Relaxed surfaces of CuI (Cmcm)

Miller indices refer to the conventional cell with roughly a = 4.0 Å, b = 13.7 Å, c = 4.0 Å. A slab's termination, or an adsorbate's site, needn't be the most stable one. Unless it was free, the lattice is the bulk crystal's, which may come from another functional.

A (010) slab (4 Cu and 4 I atoms), relaxed in r2SCAN+rVV10:
8
Lattice="4.0221 0 0 0 4.0416 0 0 0 24.7037" pbc="T T F"
I 0 1.01 7.127
Cu 2.011 1.01 8.846
Cu 0 3.031 8.83
I 2.011 3.031 10.548
I 2.011 1.01 14.155
Cu 0 1.01 15.874
Cu 2.011 3.031 15.857
I 0 3.031 17.576

A (061) slab (14 Cu and 14 I atoms), relaxed in r2SCAN+rVV10:
28
Lattice="4.0221 0 0 -2.0111 14.0042 0 0 0 28.3608" pbc="T T F"
I 0 5.1 6.873
Cu 0 3.048 8.398
Cu 2.011 4.461 8.586
I 2.011 1.654 8.958
I 0 8.498 9.162
Cu 0 5.78 9.41
Cu 2.011 8.003 10.795
I 2.011 5.31 11.066
I 0 12.077 11.142
Cu 0 9.472 11.614
Cu 2.011 11.482 12.764
I 2.011 1.629 13.152
I 2.011 8.836 13.235
Cu 0 13.004 13.595
Cu 0 1.008 14.766
I 2.011 5.175 15.126
I 2.011 12.383 15.209
Cu 2.011 2.529 15.597
Cu 0 4.54 16.747
I 0 1.935 17.219
I 2.011 8.702 17.295
Cu 2.011 6.009 17.566
Cu 0 8.232 18.951
I 0 5.513 19.199
I 2.011 12.358 19.402
Cu 2.011 9.55 19.775
Cu 0 10.963 19.962
I 0 8.911 21.488

A (150) slab (14 Cu and 14 I atoms), relaxed in r2SCAN+rVV10:
28
Lattice="4.0416 0 0 0 12.2563 0 0 0 29.7309" pbc="T T F"
I 3.031 5.419 6.857
Cu 3.031 7.568 8.257
Cu 1.01 6.171 8.501
I 1.01 8.996 8.692
I 3.031 2.193 9.382
Cu 3.031 4.938 9.442
Cu 1.01 2.811 10.953
I 1.01 5.52 11.045
I 3.031 11.067 11.695
Cu 3.031 1.454 11.916
Cu 1.01 11.797 13.231
I 1.01 2.218 13.465
I 3.031 7.72 13.969
Cu 3.031 10.382 14.225
Cu 1.01 8.474 15.506
I 1.01 11.136 15.762
I 3.031 4.382 16.266
Cu 3.031 7.059 16.5
Cu 1.01 5.146 17.815
I 1.01 7.789 18.036
I 3.031 1.08 18.686
Cu 3.031 3.789 18.778
Cu 1.01 1.662 20.289
I 1.01 4.406 20.349
I 3.031 9.86 21.039
Cu 3.031 0.429 21.229
Cu 1.01 11.288 21.474
I 1.01 1.181 22.874

A (041) slab (12 Cu and 12 I atoms), relaxed in r2SCAN+rVV10:
24
Lattice="4.0221 0 0 -2.0111 10.6979 0 0 0 28.8542" pbc="T T F"
I 0 7.158 6.904
Cu 0 4.857 8.017
I 2.011 3.381 8.306
Cu 2.011 6.212 8.468
Cu 0 7.359 9.525
I 0 10.076 9.771
I 2.011 6.58 11.062
Cu 2.011 9.281 11.282
I 2.011 2.528 12.398
Cu 0 10.575 12.357
I 2.011 9.647 13.836
Cu 0 1.634 13.878
Cu 2.011 2.957 14.976
I 2.011 5.641 15.018
I 0 2.063 16.456
Cu 0 4.713 16.497
Cu 2.011 6.007 17.572
I 2.011 8.709 17.792
I 0 5.213 19.083
Cu 0 7.929 19.329
Cu 2.011 9.076 20.387
I 0 1.209 20.548
Cu 0 10.431 20.837
I 0 8.13 21.95

A (130) slab (10 Cu and 10 I atoms), relaxed in r2SCAN+rVV10:
20
Lattice="4.0416 0 0 0 9.247 0 0 0 27.9849" pbc="T T F"
I 3.031 4.057 7.294
Cu 3.031 6.48 8.147
I 1.01 7.974 8.232
Cu 1.01 5.183 8.708
Cu 3.031 4.236 9.919
I 3.031 1.58 10.545
I 1.01 5.187 11.337
Cu 1.01 2.54 11.923
Cu 3.031 1.449 13.186
I 3.031 8.054 13.478
I 1.01 2.567 14.507
Cu 1.01 9.172 14.799
Cu 3.031 8.082 16.062
I 3.031 5.434 16.648
I 1.01 9.041 17.44
Cu 1.01 6.385 18.066
Cu 3.031 5.439 19.277
I 3.031 2.647 19.753
Cu 1.01 4.141 19.838
I 1.01 6.564 20.691

A (021) slab (10 Cu and 10 I atoms), relaxed in r2SCAN+rVV10 with the first 8 atoms held:
20
Lattice="4.0221 0 0 -2.0111 8.0896 0 0 0 30.0436" pbc="T T F"
I 2.011 4.01 11.543
Cu 0 2.523 12.4
Cu 2.011 3.548 14.142
I 0 2.06 15
I 2.011 6.029 15.044
Cu 0 4.542 15.901
Cu 2.011 5.567 17.643
I 0 4.08 18.501
I -1.378 6.269 7.8
I 2.644 2.207 7.906
Cu 0.629 7.754 8.04
Cu 0.626 0.773 8.988
Cu 2.601 1.548 10.456
I 0.557 0.121 11.5
I 1.454 7.969 18.543
Cu -0.59 6.541 19.587
Cu 1.385 7.317 21.055
Cu 1.382 0.336 22.003
I -0.632 5.883 22.137
I 3.389 1.821 22.243
